Relaxed structures: Fm-3m SrF2(111) on P-3m1 SnS2(0001)

3 cells of SrF2(111) on 4 of SnS2(0001), with [11-2] along [11-20]; the film is strained by +3.6% and +3.6% in the plane and −3.0% along its normal. The learned potential PET-MAD placed the film on the substrate, for up to three pairs of terminations. DFT then relaxed up to 6 Å on each side of the interface, with the rest of the substrate held and the rest of the film rigid, and the same atoms of each slab alone.

The strained slab of Fm-3m SrF2(111) alone (36 F and 18 Sr atoms), relaxed in r2SCAN+rVV10:
54
Lattice="7.3279 0 0 -3.6639 6.3461 0 0 0 30.72" pbc="T T F"
F 4.417 1.36 6.562
F 0.755 3.473 6.563
F -2.911 5.59 6.56
Sr -0.472 1.359 7.295
Sr 3.194 3.474 7.294
Sr -0.471 5.59 7.295
F 1.971 1.355 8.068
F -1.689 3.471 8.066
F 1.971 5.588 8.067
F -0.469 1.358 9.732
F 3.195 3.473 9.732
F -0.47 5.586 9.733
Sr 1.972 1.355 10.508
Sr -1.692 3.471 10.509
Sr 1.971 5.587 10.509
F 4.414 1.356 11.277
F 0.75 3.471 11.277
F -2.914 5.587 11.277
F 1.973 1.358 12.975
F -1.691 3.473 12.975
F 1.973 5.589 12.975
Sr 4.415 1.358 13.742
Sr 0.751 3.474 13.742
Sr -2.912 5.589 13.742
F -0.471 1.356 14.511
F 3.193 3.471 14.511
F -0.471 5.587 14.511
F 4.415 1.358 16.208
F 0.751 3.473 16.208
F -2.913 5.589 16.208
Sr -0.47 1.358 16.976
Sr 3.194 3.474 16.976
Sr -0.47 5.589 16.976
F 1.971 1.356 17.744
F -1.692 3.471 17.744
F 1.971 5.587 17.744
F -0.47 1.358 19.442
F 3.194 3.473 19.442
F -0.47 5.589 19.442
Sr 1.966 1.358 20.211
Sr -1.698 3.473 20.211
Sr 1.966 5.589 20.211
F 4.414 1.356 20.986
F 0.75 3.472 20.986
F -2.914 5.587 20.986
F 1.973 1.356 22.655
F -1.691 3.471 22.655
F 1.973 5.587 22.655
Sr 4.413 1.353 23.426
Sr 0.749 3.468 23.426
Sr -2.915 5.584 23.426
F -0.471 1.355 24.16
F 3.193 3.47 24.16
F -0.471 5.585 24.16
